Relaxed point defects in SbAs3Te6 (P21/m)

Each is one defect in a periodic cell, named by the atoms that it adds and removes. Nearby atoms may have rearranged, and its site needn't be the most stable one. Unless it was free, the lattice is the bulk crystal's, which may come from another functional.

One interstitial Na atom (As18NaSb6Te36, charge +1), relaxed in r2SCAN+rVV10:
61
Lattice="12.1358 0 -0.0988 0 12.2386 0 -3.7099 0 12.6733" pbc="T T T"
Te 10.321 11.209 0.03
Te 10.396 3.077 0.073
Te 10.386 7.116 0.072
As 7.467 3.07 0.582
As 7.462 7.136 0.59
As 7.441 11.224 0.598
Te 4.773 3.077 1.195
Te 4.767 7.16 1.201
Te 4.746 11.245 1.197
As 10.428 1.067 1.856
As 10.483 5.104 1.89
As 10.425 9.139 1.851
Na 0.755 11.222 1.944
Te 7.943 1.01 2.636
Te 7.967 5.082 2.632
Te 7.938 9.146 2.634
Te 2.181 5.093 3.599
Te 2.195 1.062 3.669
Te 2.191 9.124 3.672
Te -1.207 2.991 4.561
Te -1.208 7.081 4.573
Te -1.183 11.149 4.593
As 3.885 3.121 4.675
As 3.876 7.062 4.668
As 3.825 11.21 4.652
Te 5.894 1.049 5.565
Te 5.865 5.111 5.574
Te 5.892 9.186 5.562
Sb 0.387 0.977 5.927
Sb 0.404 5.042 5.871
Sb 0.391 9.109 5.937
Sb 8.275 3.101 6.608
Sb 8.272 7.2 6.612
Sb 8.215 11.27 6.595
Te 2.764 3.064 7.052
Te 2.766 7.106 7.052
Te 2.758 11.206 7.053
As 4.829 1.048 7.97
Te -2.28 1.07 8.005
As 4.844 5.117 8.011
Te -2.246 5.158 8.023
Te -2.286 9.245 8.01
As 4.824 9.188 7.966
Te 6.529 3.073 8.936
Te 6.524 7.151 8.938
Te 6.51 11.233 8.918
Te 0.41 3.091 9.845
Te 0.405 11.237 9.842
Te 0.411 7.158 9.852
As -2.131 3.104 10.527
As -2.13 7.086 10.525
As -2.129 11.216 10.552
Te 3.56 0.99 11.275
Te 3.559 5.076 11.271
Te 3.56 9.161 11.277
As 0.846 1.011 11.872
As 0.85 5.087 11.893
As 0.85 9.163 11.881
Te -2.063 1.048 12.331
Te -2.068 9.158 12.328
Te -2.074 5.102 12.365

One interstitial Na atom (As18NaSb6Te36, charge -1), relaxed in r2SCAN+rVV10:
61
Lattice="12.1358 0 -0.0988 0 12.2386 0 -3.7099 0 12.6733" pbc="T T T"
Te 10.491 3.139 0.234
Te 10.465 7.236 0.169
Te 10.478 11.301 0.214
As 7.58 3.195 0.693
As 7.538 7.213 0.67
As 7.57 11.268 0.696
Te 4.845 3.153 1.319
Te 4.833 7.203 1.312
Te 4.867 11.293 1.333
As 1.687 6.777 1.927
As 10.591 1.121 2.021
As 10.621 5.274 1.996
As 10.591 9.265 1.985
Te 8.064 1.085 2.744
Te 8.055 5.184 2.695
Te 8.053 9.239 2.704
Te 1.947 4.79 3.554
Te 2.013 9.363 3.558
Te 2.168 1.068 3.72
Na 3.942 7.086 4.36
Te -1.35 7.173 4.619
Te -1.385 3.057 4.734
As 3.713 11.242 4.676
As 3.957 2.937 4.834
Te -1.33 11.254 4.801
Te 5.796 1.032 5.719
Te 5.942 5.141 5.681
Te 5.891 9.262 5.65
Sb 0.202 5.14 5.876
Sb 0.387 9.195 5.897
Sb 0.351 1.052 5.995
Sb 8.109 3.129 6.749
Sb 8.099 7.193 6.745
Sb 8.001 11.189 6.865
Te 2.694 3.141 7.11
Te 2.615 11.211 7.07
Te 2.767 7.146 7.295
Te 9.728 5.186 8.026
As 4.662 5.251 8.026
As 4.575 9.07 7.961
Te -2.38 9.257 8.147
Te -2.256 1.133 8.205
As 4.832 1.107 8.226
Te 6.465 3.077 9.124
Te 6.38 7.198 9.061
Te 6.392 11.297 9.182
Te 0.336 7.236 9.939
Te 0.502 3.103 9.963
Te 0.53 11.273 9.972
As -2.067 2.757 10.402
As -2.035 11.205 10.588
As -2.178 7.232 10.721
Te 3.669 1.075 11.382
Te 3.614 5.161 11.361
Te 3.617 9.222 11.364
As 0.974 1.06 12.013
As 0.83 5.134 12.015
As 0.903 9.215 11.995
Te -1.991 0.995 12.398
Te -2.1 5.146 12.449
Te -2.032 9.276 12.487

One interstitial Na atom (As18NaSb6Te36, atomic moments summing to 0.5 μB), loosely relaxed in r2SCAN+rVV10:
61
Lattice="12.1358 0 -0.0988 0 12.2386 0 -3.7099 0 12.6733" pbc="T T T"
Te 10.465 3.12 0.211
Te 10.481 7.215 0.234
Te 10.48 11.289 0.22
As 7.61 7.2 0.647
As 7.558 3.147 0.715
As 7.573 11.259 0.721
Te 4.835 3.133 1.31
Te 4.864 11.28 1.331
Te 4.854 7.188 1.358
As 1.993 6.842 1.824
As 10.554 1.106 2.006
As 10.544 5.159 2.046
As 10.571 9.295 2.044
Te 8.031 1.075 2.75
Te 8.005 5.152 2.719
Te 8.03 9.237 2.725
Te 1.909 4.81 3.511
Te 1.964 9.413 3.547
Te 2.162 1.081 3.693
Na 3.94 7.131 4.426
Te 10.761 7.171 4.52
Te -1.365 3.068 4.725
As 3.723 11.255 4.656
As 3.936 2.932 4.813
Te -1.34 11.266 4.798
Te 5.774 1.049 5.711
Te 5.95 5.151 5.686
Te 5.91 9.281 5.66
Sb 0.227 5.161 5.903
Sb 0.374 9.198 5.913
Sb 0.383 1.05 5.989
Sb 8.123 3.138 6.737
Sb 8.118 7.201 6.732
Sb 8.021 11.213 6.874
Te 2.619 11.211 7.049
Te 2.688 3.149 7.097
Te 2.766 7.163 7.326
Te 9.758 5.183 8.007
As 4.681 5.262 8.014
As 4.609 9.095 7.97
Te -2.362 9.268 8.136
Te -2.241 1.139 8.193
As 4.825 1.114 8.217
Te 6.486 3.066 9.104
Te 6.388 7.215 9.062
Te 6.4 11.318 9.179
Te 0.311 7.219 9.933
Te 0.505 3.105 9.97
Te 0.53 11.247 9.981
As -2.06 2.763 10.429
As -2.037 11.219 10.577
As -2.203 7.219 10.682
Te 3.657 1.064 11.385
Te 3.566 5.155 11.38
Te 3.597 9.216 11.376
As 0.959 1.042 12.017
As 0.848 5.107 11.985
As 0.894 9.214 11.998
Te -2.004 0.988 12.406
Te -2.145 5.142 12.436
Te -2.088 9.262 12.46

One interstitial C atom (As18CSb6Te36, charge +2), loosely relaxed in r2SCAN+rVV10:
61
Lattice="12.1358 0 -0.0988 0 12.2386 0 -3.7099 0 12.6733" pbc="T T T"
Te 10.435 11.252 0.117
Te 10.427 3.055 0.183
Te 10.411 7.165 0.172
As 7.494 7.134 0.646
As 7.454 11.285 0.561
As 7.502 3.08 0.731
Te 4.763 11.257 1.236
Te 4.783 3.083 1.299
Te 4.758 7.153 1.268
As 11.124 9.228 1.778
As 10.488 1.023 2
As 10.527 5.098 1.977
Te 7.948 0.995 2.697
Te 8.01 5.083 2.747
Te 7.683 9.277 2.813
C 9.668 9.637 3.005
Te 2.099 0.931 3.557
Te 2.038 5.078 3.612
Te 2.128 9.205 3.603
Te 10.468 10.949 4.405
Te -1.266 2.95 4.616
As 3.722 3.099 4.575
Te -1.247 7.094 4.624
As 3.841 11.161 4.625
As 3.703 7.074 4.652
Te 5.849 1.05 5.568
Te 5.64 5.058 5.612
Te 5.775 9.124 5.677
Sb 0.6 1.125 5.936
Sb 0.265 5.062 5.946
Sb 0.428 9.108 5.898
Sb 8.241 3.072 6.622
Sb 8.243 7.161 6.661
Sb 8.037 11.219 6.69
Te 2.553 2.993 6.988
Te 2.523 7.122 7.025
Te 2.772 11.182 7.046
Te 9.753 1.019 7.917
As 4.76 1.001 7.958
Te 9.727 9.21 7.99
Te -2.298 5.131 8.065
As 4.878 5.126 8.125
As 4.674 9.203 8.084
Te 6.462 3.067 8.973
Te 6.461 7.106 8.996
Te 6.336 11.216 9.052
Te 0.419 3.072 9.927
Te 0.414 7.143 9.928
Te 0.385 11.255 9.896
As -2.13 3.049 10.629
As -2.126 7.125 10.636
As -2.141 11.213 10.652
Te 3.574 1.033 11.344
Te 3.57 9.14 11.34
Te 3.598 5.083 11.396
As 0.824 1.028 11.936
As 0.857 9.158 11.936
As 0.848 5.099 11.991
Te -2.045 1.032 12.442
Te -2.053 5.083 12.442
Te -2.015 9.165 12.426

One interstitial C atom (As18CSb6Te36, charge +4), loosely relaxed in r2SCAN+rVV10:
61
Lattice="12.1358 0 -0.0988 0 12.2386 0 -3.7099 0 12.6733" pbc="T T T"
Te 10.585 11.227 0.174
Te 10.47 3.067 0.258
Te 10.465 7.113 0.264
As 7.476 3.186 0.748
As 7.459 7.028 0.721
Te 4.781 3.118 1.337
Te 4.775 7.126 1.333
Te 5.093 11.22 1.493
C 7.296 11.201 1.556
As 10.571 1.143 2.119
As 10.577 5.094 2.071
As 10.578 9.039 2.132
Te 7.94 0.785 2.636
Te 7.933 9.374 2.628
Te 7.991 5.085 2.756
Te 1.998 0.993 3.633
Te 2.044 5.08 3.55
Te 1.986 9.165 3.642
Te 10.71 2.939 4.474
Te 10.696 7.157 4.485
As 3.687 3.006 4.641
As 3.685 7.154 4.643
Te -1.365 11.161 4.694
As 3.649 11.192 4.662
Te 5.753 1.014 5.52
Te 5.722 9.186 5.548
Te 5.741 5.109 5.599
Sb 0.461 5.057 5.878
Sb 0.286 0.979 5.96
Sb 0.283 9.142 5.98
Sb 8.119 3.136 6.726
Sb 8.098 7.198 6.734
Sb 8.283 11.284 6.659
Te 2.533 3.056 7.022
Te 2.531 7.092 7.028
Te 2.548 11.194 7.055
As 4.787 1.022 7.949
Te 9.75 1.107 8.032
As 4.681 5.132 7.986
Te 9.735 9.236 8.047
As 4.759 9.261 7.972
Te -2.375 5.18 8.116
Te 6.34 3.063 9.012
Te 6.327 7.159 9.026
Te 6.364 11.243 8.979
Te 0.362 3.044 10.006
Te 0.336 7.186 9.992
Te 0.437 11.244 9.986
As -2.198 3.055 10.713
As -2.213 7.118 10.713
As -2.103 11.223 10.651
Te 3.598 1.176 11.224
Te 3.582 8.946 11.212
Te 3.538 5.074 11.423
As 0.848 1.066 11.978
As 0.813 9.11 11.967
As 0.768 5.095 12.058
As 4.298 11.196 12.383
Te -2.007 1.008 12.51
Te -2.088 5.104 12.514
Te -2.017 9.222 12.505

One interstitial C atom (As18CSb6Te36), loosely relaxed in r2SCAN+rVV10:
61
Lattice="12.1358 0 -0.0988 0 12.2386 0 -3.7099 0 12.6733" pbc="T T T"
Te 10.402 11.243 0.132
Te 10.443 3.079 0.151
Te 10.411 7.202 0.165
As 7.537 3.084 0.639
As 7.501 7.182 0.687
As 7.484 11.234 0.715
Te 4.823 3.096 1.279
Te 4.763 7.15 1.276
Te 4.764 11.258 1.279
As 11.119 9.248 1.794
As 10.537 1.053 1.956
As 10.545 5.136 1.959
Te 8.011 1.04 2.698
Te 8.035 5.079 2.725
Te 7.697 9.264 2.812
C 9.777 9.237 3.244
Te 2.11 0.906 3.553
Te 2.034 5.11 3.662
Te 2.098 9.138 3.661
Te 10.673 7.227 4.381
Te 10.563 10.943 4.39
Te -1.208 3.009 4.629
As 3.715 3.076 4.602
As 3.799 11.123 4.632
As 3.704 7.066 4.666
Te 5.825 1.03 5.566
Te 5.706 5.025 5.595
Te 5.812 9.128 5.672
Sb 0.544 1.077 5.905
Sb 0.206 9.12 5.884
Sb 0.184 5.161 5.954
Sb 8.184 3.047 6.672
Sb 8.137 7.152 6.674
Sb 8.032 11.238 6.651
Te 2.544 2.978 6.995
Te 2.691 7.094 7.096
Te 2.752 11.157 7.058
Te -2.316 0.993 7.989
As 4.691 1.005 7.956
Te -2.309 5.123 8.044
Te 9.701 9.195 7.97
As 4.772 5.162 8.052
As 4.683 9.194 8.075
Te 6.446 3.029 8.97
Te 6.425 7.076 9.016
Te 6.378 11.215 9.008
Te 0.415 3.091 9.91
Te 0.416 7.174 9.927
Te 0.428 11.243 9.917
As -2.123 3.064 10.594
As -2.119 7.147 10.62
As -2.119 11.248 10.613
Te 3.595 1.051 11.308
Te 3.613 5.134 11.373
Te 3.579 9.173 11.38
As 0.898 1.035 11.94
As 0.87 5.115 11.984
As 0.866 9.186 11.953
Te -2.048 1.043 12.413
Te -2.043 5.092 12.428
Te -2.039 9.201 12.403

One interstitial C atom (As18CSb6Te36, charge +1, atomic moments summing to 0.6 μB), loosely relaxed in r2SCAN+rVV10:
61
Lattice="12.1358 0 -0.0988 0 12.2386 0 -3.7099 0 12.6733" pbc="T T T"
Te 10.409 11.251 0.105
Te 10.426 3.067 0.151
Te 10.402 7.182 0.164
As 7.471 11.253 0.647
As 7.515 3.083 0.683
As 7.499 7.164 0.68
Te 4.795 3.09 1.29
Te 4.753 7.153 1.274
Te 4.754 11.259 1.26
As 11.106 9.235 1.784
As 10.521 1.032 1.959
As 10.533 5.103 1.955
Te 7.995 1.017 2.697
Te 8.027 5.091 2.742
Te 7.674 9.263 2.813
C 9.712 9.438 3.117
Te 2.112 0.922 3.545
Te 2.046 5.096 3.629
Te 2.109 9.194 3.637
Te 10.509 10.932 4.4
Te -1.241 2.972 4.615
As 3.726 3.101 4.579
Te -1.293 7.113 4.589
As 3.826 11.133 4.633
As 3.701 7.087 4.666
Te 5.857 1.043 5.567
Te 5.67 5.049 5.586
Te 5.783 9.122 5.674
Sb 0.592 1.112 5.912
Sb 0.307 9.137 5.9
Sb 0.252 5.09 5.957
Sb 8.205 3.059 6.64
Sb 8.225 7.149 6.655
Sb 8.049 11.219 6.665
Te 2.55 2.982 6.99
Te 2.592 7.113 7.057
Te 2.775 11.178 7.059
Te 9.771 1.007 7.901
As 4.741 0.986 7.952
Te 9.721 9.199 7.986
Te -2.298 5.131 8.059
As 4.838 5.149 8.081
As 4.687 9.193 8.085
Te 6.453 3.071 8.967
Te 6.454 7.097 8.991
Te 6.358 11.21 9.024
Te 0.396 3.078 9.919
Te 0.412 7.164 9.932
Te 0.388 11.253 9.911
As -2.144 3.055 10.622
As -2.127 7.138 10.628
As -2.144 11.232 10.649
Te 3.574 1.04 11.338
Te 3.601 5.113 11.387
Te 3.569 9.161 11.366
As 0.854 1.023 11.943
As 0.857 5.11 11.984
As 0.856 9.169 11.953
Te -2.055 1.04 12.44
Te -2.056 5.093 12.434
Te -2.034 9.179 12.424

One interstitial C atom (As18CSb6Te36, charge +3, atomic moments summing to 0.6 μB), loosely relaxed in r2SCAN+rVV10:
61
Lattice="12.1358 0 -0.0988 0 12.2386 0 -3.7099 0 12.6733" pbc="T T T"
Te 10.448 3.061 0.256
Te 10.448 7.109 0.274
Te 10.675 11.192 0.255
As 7.471 3.169 0.708
As 7.463 7.023 0.708
Te 4.774 3.114 1.336
Te 4.766 7.128 1.334
Te 5.14 11.231 1.403
C 7.335 11.211 1.397
As 10.566 1.098 2.09
As 10.568 5.09 2.091
As 10.558 9.094 2.105
Te 7.933 0.765 2.54
Te 7.914 9.423 2.542
Te 8.01 5.062 2.793
Te 2.026 5.076 3.621
Te 1.991 0.996 3.655
Te 1.978 9.159 3.668
Te 10.726 2.95 4.537
Te 10.726 7.114 4.557
As 3.683 3.009 4.654
As 3.672 7.146 4.671
Te -1.365 11.16 4.721
As 3.673 11.191 4.662
Te 5.775 1.012 5.533
Te 5.748 5.114 5.608
Te 5.741 9.186 5.566
Sb 0.361 5.043 5.913
Sb 0.281 0.97 5.986
Sb 0.275 9.13 6.007
Sb 8.131 3.134 6.72
Sb 8.107 7.193 6.748
Sb 8.222 11.282 6.699
Te 2.589 3.052 7.045
Te 2.561 7.096 7.06
Te 2.582 11.194 7.055
As 4.765 1.043 7.958
Te 9.737 1.1 8.037
As 4.686 5.119 7.996
Te 9.743 5.171 8.048
As 4.733 9.224 7.98
Te 9.724 9.237 8.054
Te 6.361 3.063 9.004
Te 6.336 7.153 9.026
Te 6.36 11.231 9.001
Te 0.31 3.065 9.999
Te 0.288 7.175 10.004
Te 0.453 11.25 9.988
As -2.236 3.056 10.727
As -2.247 7.141 10.735
As -2.088 11.225 10.658
Te 3.532 1.403 11.146
Te 3.546 8.784 11.187
Te 3.545 5.086 11.428
As 0.879 1.109 11.942
As 0.864 9.093 11.963
As 0.777 5.094 12.073
As 4.346 11.216 12.193
Te -1.999 1.014 12.505
Te -2.076 5.109 12.529
Te -1.999 9.233 12.515

One interstitial Co atom (As18CoSb6Te36, charge +3, atomic moments summing to 1.8 μB), loosely relaxed in r2SCAN+rVV10:
61
Lattice="12.1358 0 -0.0988 0 12.2386 0 -3.7099 0 12.6733" pbc="T T T"
Te 10.431 3.079 0.103
Te 10.41 7.133 0.132
Te 10.413 11.231 0.139
As 7.563 3.078 0.614
As 7.561 7.103 0.707
As 7.572 11.297 0.705
Co 3.703 9.22 1.052
Te 4.831 3.092 1.27
Te 4.852 7.006 1.491
Te 4.844 11.454 1.48
As 10.57 1.086 1.918
As 10.562 5.087 1.918
As 10.561 9.189 1.965
Te 8.054 1.023 2.68
Te 8.036 5.093 2.669
Te 8.038 9.168 2.683
Te 2.386 9.188 3.268
Te 2.084 0.998 3.594
Te 2.072 5.111 3.593
Te -1.257 2.993 4.627
As 3.655 3.047 4.603
Te -1.306 7.091 4.628
As 3.799 7.085 4.573
Te -1.239 11.133 4.614
As 3.83 11.244 4.563
Te 5.881 9.208 5.535
Te 5.838 1.1 5.558
Te 5.854 5.089 5.568
Sb 0.381 0.957 5.929
Sb 0.354 5.068 5.92
Sb -0.221 9.111 6.309
Sb 8.056 7.116 6.622
Sb 8.067 11.336 6.59
Sb 8.153 3.111 6.775
Te 2.648 3.06 7.028
Te 2.699 7.2 6.971
Te 2.724 11.159 6.951
As 4.691 1.019 7.924
As 4.702 5.177 7.941
As 4.736 9.219 7.913
Te 9.591 9.249 8.005
Te -2.319 1.054 8.11
Te -2.31 5.193 8.113
Te 6.418 11.255 8.937
Te 6.348 3.084 8.995
Te 6.397 7.159 8.965
Te 0.398 3.109 9.945
Te 0.383 7.232 9.977
Te 0.36 11.227 9.97
As -2.165 3.093 10.599
As -2.175 7.073 10.656
As -2.193 11.349 10.656
Te 3.583 1.02 11.347
Te 3.581 5.085 11.341
Te 3.616 9.185 11.31
As 1.007 9.223 11.645
As 0.89 1.119 12.006
As 0.888 5.043 12.011
Te -2.076 1.076 12.453
Te -2.075 5.108 12.456
Te -2.213 9.205 12.46

One interstitial Co atom (As18CoSb6Te36, charge +1, atomic moments summing to 1.8 μB), loosely relaxed in r2SCAN+rVV10:
61
Lattice="12.1358 0 -0.0988 0 12.2386 0 -3.7099 0 12.6733" pbc="T T T"
Te 10.4 3.059 0.065
Te 10.377 7.12 0.1
Te 10.365 11.223 0.107
As 7.54 3.072 0.606
As 7.486 7.103 0.723
As 7.495 11.275 0.719
Co 3.694 9.193 1.066
Te 4.802 3.078 1.272
Te 4.801 6.913 1.524
Te 4.792 11.49 1.523
As 10.556 1.057 1.885
As 10.556 5.081 1.881
As 10.522 9.18 1.912
Te 8.054 0.995 2.681
Te 8.048 5.075 2.666
Te 8.015 9.142 2.695
Te 2.241 9.163 3.487
Te 2.076 0.997 3.618
Te 2.069 5.09 3.62
Te -1.275 2.987 4.603
As 3.698 3.03 4.621
Te -1.316 7.041 4.571
As 3.699 7.132 4.644
Te -1.286 11.172 4.552
As 3.725 11.174 4.643
Te 5.814 9.197 5.536
Te 5.837 1.056 5.554
Te 5.852 5.109 5.557
Sb 0.34 0.962 5.923
Sb 0.331 5.052 5.924
Sb 0.006 9.115 6.036
Sb 8.126 7.132 6.584
Sb 8.115 11.308 6.583
Sb 8.143 3.109 6.667
Te 2.666 3.044 7.036
Te 2.649 7.147 7.066
Te 2.665 11.181 7.052
As 4.731 1.022 7.934
As 4.741 5.164 7.935
As 4.743 9.211 7.943
Te 9.769 9.239 7.889
Te -2.358 1.061 8.06
Te -2.345 5.17 8.066
Te 6.445 7.176 8.926
Te 6.444 11.216 8.926
Te 6.405 3.07 8.959
Te 0.374 3.087 9.917
Te 0.359 7.173 9.957
Te 0.389 11.227 9.968
As -2.16 3.061 10.6
As -2.179 7.103 10.676
As -2.159 11.256 10.663
Te 3.556 5.069 11.349
Te 3.631 9.151 11.313
Te 3.555 0.988 11.353
As 0.999 9.177 11.66
As 0.855 1.063 12.043
As 0.852 5.036 12.037
Te -2.092 1.03 12.443
Te -2.096 5.1 12.456
Te -2.214 9.197 12.503

One interstitial Co atom (As18CoSb6Te36, charge -1), loosely relaxed in r2SCAN+rVV10:
61
Lattice="12.1358 0 -0.0988 0 12.2386 0 -3.7099 0 12.6733" pbc="T T T"
Te 10.515 3.041 0.165
Te 10.566 7.086 0.215
Te 10.568 11.255 0.232
As 7.596 3.051 0.552
As 7.602 7.148 0.575
As 7.607 11.217 0.583
Te 4.861 3.085 1.216
Te 4.884 7.16 1.2
Te 4.881 11.235 1.207
As 10.55 1.006 2.015
As 10.559 5.082 1.99
As 10.592 9.16 2.067
Te 7.971 1.026 2.593
Te 7.99 5.068 2.596
Te 8.017 9.171 2.637
Te 2.019 9.107 3.437
Te 1.971 1.021 3.653
Te 1.974 5.053 3.658
Co -0.281 9.115 4.137
Te 10.668 7.027 4.533
As 3.59 11.129 4.537
Te 10.708 11.228 4.544
Te -1.354 3.007 4.638
As 3.681 3.011 4.607
As 3.614 7.116 4.556
Te 5.827 1.041 5.537
Te 5.873 5.128 5.527
Te 5.76 9.196 5.495
Sb 0.228 0.957 6.001
Sb 0.184 5.063 5.998
Sb 8.111 3.115 6.528
Sb 0.269 9.09 6.491
Sb 8.057 7.203 6.615
Sb 8.045 11.282 6.639
Te 2.543 11.149 6.933
Te 2.724 3.055 7.042
Te 2.627 7.1 6.984
As 4.749 5.088 7.926
As 4.716 9.177 7.916
As 4.768 1.099 7.952
Te 9.674 1.082 7.968
Te 9.676 5.166 7.953
Te 9.658 9.263 7.996
Te 6.417 3.053 8.917
Te 6.354 7.17 8.976
Te 6.365 11.18 8.987
Te 0.413 3.083 9.853
Te 0.415 7.149 9.855
Te 0.445 11.258 9.866
As -2.089 3.061 10.638
As -2.095 7.134 10.625
As -2.076 11.239 10.589
Te 3.654 1.002 11.245
Te 3.648 5.101 11.242
Te 3.657 9.163 11.265
As 0.942 1.033 11.904
As 0.939 5.087 11.897
As 0.948 9.179 11.903
Te -1.953 1.033 12.436
Te -1.959 5.116 12.448
Te -1.983 9.205 12.403

One interstitial Co atom (As18CoSb6Te36, atomic moments summing to 1 μB), loosely relaxed in r2SCAN+rVV10:
61
Lattice="12.1358 0 -0.0988 0 12.2386 0 -3.7099 0 12.6733" pbc="T T T"
Te 10.528 3.061 0.179
Te 10.585 7.117 0.223
Te 10.595 11.23 0.246
As 7.601 3.057 0.57
As 7.599 7.15 0.583
As 7.602 11.217 0.586
Te 4.873 3.082 1.207
Te 4.89 7.164 1.191
Te 4.887 11.236 1.196
As 10.554 1.03 2.031
As 10.556 5.081 2.013
As 10.591 9.169 2.03
Te 7.98 1.032 2.609
Te 7.99 5.076 2.614
Te 8.024 9.167 2.656
Te 2.034 9.103 3.39
Te 1.961 5.054 3.637
Te 1.953 1.017 3.655
Co -0.294 9.156 4.145
As 3.612 7.115 4.531
As 3.56 11.134 4.525
Te 10.722 11.295 4.543
Te -1.347 3.007 4.645
As 3.659 3.025 4.591
Te 10.732 6.995 4.553
Te 5.767 1.03 5.537
Te 5.818 5.108 5.524
Te 5.744 9.184 5.509
Sb 0.234 0.979 6.036
Sb 0.222 5.042 6.01
Sb 8.113 3.102 6.543
Sb 0.257 9.091 6.534
Sb 8.057 7.172 6.603
Sb 8.016 11.281 6.633
Te 2.528 11.135 6.937
Te 2.683 3.045 7.026
Te 2.621 7.109 6.962
As 4.739 5.085 7.934
Te 9.678 5.149 7.945
As 4.694 9.169 7.922
As 4.742 1.095 7.958
Te 9.657 1.073 7.968
Te 9.62 9.251 7.971
Te 6.402 3.047 8.915
Te 6.356 7.158 8.951
Te 6.356 11.194 8.961
Te 0.427 3.08 9.856
Te 0.425 7.147 9.856
Te 0.439 11.256 9.859
As -2.076 3.063 10.631
As -2.088 7.133 10.616
As -2.072 11.246 10.611
Te 3.673 0.999 11.265
Te 3.67 5.108 11.255
Te 3.674 9.169 11.269
As 0.956 1.031 11.903
As 0.961 5.088 11.891
As 0.965 9.179 11.89
Te -1.939 1.027 12.437
Te -1.94 5.117 12.431
Te -1.95 9.193 12.398

One interstitial Co atom (As18CoSb6Te36, charge +2, atomic moments summing to 2.6 μB), loosely relaxed in r2SCAN+rVV10:
61
Lattice="12.1358 0 -0.0988 0 12.2386 0 -3.7099 0 12.6733" pbc="T T T"
Te 10.425 3.077 0.092
Te 10.405 7.134 0.129
Te 10.407 11.235 0.134
As 7.556 3.08 0.631
As 7.544 7.115 0.699
As 7.559 11.283 0.7
Co 3.621 9.213 1.123
Te 4.827 3.088 1.274
Te 4.853 6.986 1.475
Te 4.85 11.454 1.471
As 10.573 1.084 1.911
As 10.566 5.088 1.908
As 10.571 9.19 1.95
Te 8.066 1.018 2.686
Te 8.048 5.093 2.673
Te 8.05 9.165 2.687
Te 2.251 9.183 3.464
Te 2.078 1.008 3.608
Te 2.075 5.115 3.606
Te -1.261 3 4.626
As 3.669 3.043 4.61
Te -1.319 7.075 4.607
As 3.749 7.142 4.605
Te -1.266 11.163 4.594
As 3.768 11.205 4.604
Te 5.846 9.218 5.542
Te 5.836 1.087 5.567
Te 5.862 5.114 5.579
Sb 0.357 0.969 5.935
Sb 0.348 5.071 5.92
Sb -0.144 9.123 6.207
Sb 8.074 7.131 6.606
Sb 8.087 11.341 6.597
Sb 8.112 3.117 6.741
Te 2.667 3.065 7.037
Te 2.699 7.18 7.022
Te 2.712 11.19 7.012
As 4.705 1.027 7.94
As 4.742 9.224 7.938
As 4.722 5.182 7.953
Te 9.674 9.256 7.961
Te -2.328 1.066 8.086
Te -2.332 5.19 8.079
Te 6.436 11.246 8.944
Te 6.377 3.085 9.007
Te 6.425 7.182 8.96
Te 0.404 3.101 9.948
Te 0.406 7.183 9.939
Te 0.42 11.245 9.942
As -2.154 3.083 10.601
As -2.156 7.062 10.608
As -2.147 11.344 10.595
Te 3.595 1.013 11.348
Te 3.589 5.083 11.345
Te 3.632 9.178 11.324
As 0.98 9.2 11.658
As 0.902 1.088 12.015
As 0.895 5.047 12.012
Te -2.065 1.053 12.43
Te -2.067 5.11 12.439
Te -2.252 9.21 12.372

One interstitial Co atom (As18CoSb6Te36, charge +4, atomic moments summing to 1.1 μB), loosely relaxed in r2SCAN+rVV10:
61
Lattice="12.1358 0 -0.0988 0 12.2386 0 -3.7099 0 12.6733" pbc="T T T"
Te 10.439 3.08 0.111
Te 10.418 7.137 0.128
Te 10.414 11.236 0.129
As 7.571 3.08 0.621
As 7.571 7.098 0.709
As 7.569 11.299 0.697
Co 3.701 9.211 1.047
Te 4.841 3.092 1.276
Te 4.856 6.997 1.479
Te 4.843 11.458 1.474
As 10.596 1.077 1.907
As 10.582 5.097 1.919
As 10.572 9.193 1.948
Te 8.079 1.024 2.683
Te 8.053 5.098 2.674
Te 8.052 9.174 2.693
Te 2.388 9.172 3.267
Te 2.074 0.991 3.602
Te 2.057 5.096 3.61
Te -1.294 3.01 4.639
As 3.643 3.036 4.598
Te -1.339 7.098 4.621
As 3.793 7.062 4.558
Te -1.301 11.165 4.617
As 3.808 11.236 4.561
Te 5.882 9.193 5.54
Te 5.832 1.069 5.562
Te 5.858 5.062 5.592
Sb 0.347 0.974 5.916
Sb 0.315 5.096 5.921
Sb -0.233 9.138 6.265
Sb 8.054 7.096 6.626
Sb 8.051 11.311 6.597
Sb 8.145 3.086 6.786
Te 2.649 3.075 7.035
Te 2.72 7.203 6.966
Te 2.727 11.176 6.968
As 4.702 1.029 7.942
As 4.745 9.224 7.93
As 4.712 5.182 7.969
Te 9.619 9.233 7.993
Te -2.282 1.046 8.105
Te -2.315 5.16 8.097
Te 6.36 3.081 9.013
Te 6.416 7.168 8.981
Te 6.43 11.259 8.958
Te 0.389 3.109 9.926
Te 0.356 11.243 9.948
Te 0.383 7.221 9.969
As -2.167 3.1 10.612
As -2.18 7.072 10.647
As -2.195 11.358 10.655
Te 3.592 1.023 11.348
Te 3.589 5.095 11.347
Te 3.608 9.194 11.297
As 1 9.238 11.616
As 0.892 1.126 12.008
As 0.895 5.05 12.021
Te -2.229 9.2 12.436
Te -2.068 1.08 12.458
Te -2.059 5.113 12.459
